Relaxed surfaces of ZrP2 (Pnma)

Miller indices refer to the conventional cell with roughly a = 6.5 Å, b = 3.5 Å, c = 8.8 Å. A slab's termination, or an adsorbate's site, needn't be the most stable one. Unless it was free, the lattice is the bulk crystal's, which may come from another functional.

A (210) slab (40 P and 20 Zr atoms), relaxed in r2SCAN:
60
Lattice="8.7933 0 0 0 9.6027 0 0 0 25.4682" pbc="T T F"
Zr 7.427 2.526 7.862
P 5.738 4.63 7.926
Zr 5.763 7.328 7.862
P 7.452 9.431 7.926
P 1.278 1.901 8.001
P 4.744 1.91 7.991
P 0.33 4.646 7.966
P 3.119 6.703 8.001
P 8.446 6.712 7.991
P 4.067 9.448 7.966
Zr 2.975 4.018 8.429
Zr 1.422 8.819 8.429
Zr 5.807 0.345 10.022
Zr 7.383 5.147 10.022
P 4.053 2.386 10.298
P 4.787 4.581 10.319
P 0.344 7.187 10.298
P 8.403 9.382 10.319
P 7.469 2.457 10.366
P 1.304 4.565 10.363
P 5.721 7.259 10.366
P 3.092 9.366 10.363
Zr 1.361 1.847 10.678
Zr 3.036 6.649 10.678
Zr 5.797 2.936 12.38
Zr 7.393 7.738 12.38
P 0.354 0.204 12.637
P 4.042 5.006 12.637
P 5.701 0.242 12.731
P 3.092 2.348 12.737
P 7.489 5.043 12.731
P 1.305 7.15 12.737
P 8.439 2.386 12.831
P 4.751 7.187 12.831
Zr 1.401 4.455 13.088
Zr 2.996 9.257 13.088
Zr 7.433 0.743 14.79
Zr 5.757 5.544 14.79
P 1.324 0.133 15.102
P 0.391 2.811 15.149
P 5.701 2.827 15.105
P 3.073 4.934 15.102
P 4.006 7.612 15.149
P 7.489 7.628 15.105
P 4.74 0.204 15.17
P 8.449 5.006 15.17
Zr 2.986 2.245 15.447
Zr 1.41 7.046 15.447
Zr 7.371 3.374 17.039
Zr 5.818 8.175 17.039
P 4.049 0.68 17.477
P 7.515 0.689 17.467
P 4.726 2.745 17.502
P 1.342 2.762 17.542
P 0.347 5.481 17.477
P 5.675 5.49 17.467
P 8.464 7.547 17.502
P 3.055 7.563 17.542
Zr 1.366 0.064 17.606
Zr 3.031 4.865 17.606

A (102) slab (48 P and 24 Zr atoms), relaxed in r2SCAN with the first 28 atoms held:
72
Lattice="7.0532 0 0 0 15.7219 0 0 0 25.934" pbc="T T F"
P 2.645 4.383 11.145
P 6.172 4.383 11.145
P 0.882 5.937 11.357
P 4.408 5.937 11.357
P 2.645 8.053 11.659
P 6.172 8.053 11.659
P 2.645 11.781 11.958
P 6.172 11.781 11.958
P 2.645 15.333 12.392
P 6.172 15.333 12.392
Zr 0.882 9.84 12.687
Zr 4.408 9.84 12.687
Zr 2.645 2.318 12.916
Zr 6.172 2.318 12.916
Zr 0.882 13.404 13.23
Zr 4.408 13.404 13.23
Zr 2.645 5.882 13.459
Zr 6.172 5.882 13.459
P 0.882 0.389 13.754
P 4.408 0.389 13.754
P 0.882 3.941 14.188
P 4.408 3.941 14.188
P 0.882 7.669 14.488
P 4.408 7.669 14.488
P 2.645 9.785 14.789
P 6.172 9.785 14.789
P 0.882 11.339 15.001
P 4.408 11.339 15.001
P 6.172 2.174 7.639
P 0.679 0.583 7.674
P 4.611 0.583 7.674
P 6.172 14.722 7.657
P 2.645 2.831 8.025
P 6.172 6.335 8.356
P 2.645 6.38 8.405
P 2.645 10.126 8.616
P 6.172 10.102 8.574
Zr 0.933 4.46 9.088
Zr 4.356 4.46 9.088
Zr 6.172 12.723 9.441
Zr 0.87 7.923 9.571
Zr 4.42 7.923 9.571
Zr 2.645 12.63 9.6
Zr 2.645 0.69 9.687
Zr 6.172 0.548 9.859
P 0.841 10.63 9.986
P 4.449 10.63 9.986
P 0.932 14.38 10.436
P 4.357 14.38 10.436
P 0.887 2.351 10.871
P 4.403 2.351 10.871
P 2.645 13.4 15.22
P 6.172 13.446 15.294
P 6.172 5.138 16.144
P 2.645 1.334 16.17
P 2.645 5.126 16.201
Zr 0.933 15.084 16.403
Zr 4.357 15.084 16.403
Zr 0.839 3.063 16.607
Zr 4.451 3.063 16.607
Zr 2.645 7.826 16.573
Zr 6.172 7.821 16.589
Zr 6.172 11.27 17.049
P 6.172 1.195 17.132
Zr 2.645 11.379 17.075
P 0.864 5.609 17.571
P 4.425 5.609 17.571
P 0.89 9.399 17.761
P 4.4 9.399 17.761
P 0.803 13.105 18.172
P 4.487 13.105 18.172
P 2.645 14.149 18.587

A (111) slab (32 P and 16 Zr atoms), relaxed in r2SCAN:
48
Lattice="7.4095 0 0 1.6785 9.3242 0 0 0 27.2997" pbc="T T F"
P 6.303 3.261 8.01
P 7.367 7.462 8.402
P 0.833 0.903 8.611
Zr 5.637 5.563 8.921
P 5.379 8.358 9.031
Zr 5.574 0.799 9.087
P 3.088 5.34 9.144
Zr 1.253 3.433 9.623
Zr 2.528 7.921 9.893
P 3.516 2.054 10.245
P 6.033 3.262 10.176
P 8 6.063 10.166
P 1.522 1.081 10.762
P 5.973 6.439 11.351
P 8.062 9.253 11.36
Zr 4.08 4.399 11.63
Zr 5.374 9.034 11.805
P 1.503 4.31 12.179
P 3.472 7.096 12.172
Zr 7.071 2.375 12.529
Zr 8.242 6.995 12.792
P 4.442 2.072 13.056
P 6.395 4.983 13.106
P 1.849 0.969 13.399
P 7.239 0.062 13.9
P 4.372 5.373 14.194
P 6.324 8.284 14.243
Zr 2.525 3.361 14.507
Zr 3.696 7.981 14.771
P 7.294 3.26 15.128
P 1.854 6.045 15.121
Zr 5.392 1.322 15.495
Zr 6.686 5.957 15.67
P 2.704 1.103 15.94
P 4.793 3.917 15.949
P 1.835 9.275 16.538
P 2.766 4.293 17.134
P 4.733 7.094 17.123
P 7.25 8.302 17.054
Zr 0.829 2.435 17.406
Zr 2.104 6.923 17.677
Zr 3.514 0.232 18.212
P 7.679 5.016 18.156
P 5.387 1.997 18.269
Zr 5.13 4.793 18.379
P 0.845 0.129 18.689
P 3.4 2.894 18.897
P 4.463 7.095 19.29

A (001) slab (16 P and 8 Zr atoms), relaxed in r2SCAN with the first 12 atoms held:
24
Lattice="3.5266 0 0 0 6.5165 0 0 0 31.6535" pbc="T T F"
P 2.645 5.813 11.897
P 0.882 0.704 12.59
P 2.645 2.626 13.523
Zr 0.882 4.682 13.67
Zr 0.882 1.424 15.213
P 2.645 5.884 15.36
P 0.882 3.962 16.293
P 2.645 2.555 16.987
P 0.882 0.632 17.92
Zr 2.645 5.092 18.067
Zr 2.645 1.834 19.61
P 0.882 3.89 19.757
P 0.882 3.948 7.426
P 2.645 2.679 8.106
P 0.882 0.658 9.15
Zr 2.645 5.123 9.33
Zr 2.645 1.853 10.798
P 0.882 3.928 10.984
P 2.645 5.773 20.663
P 0.882 0.667 21.311
Zr 0.882 4.754 22.527
P 2.645 2.924 23.071
Zr 0.882 1.251 23.796
P 2.645 5.944 24.158
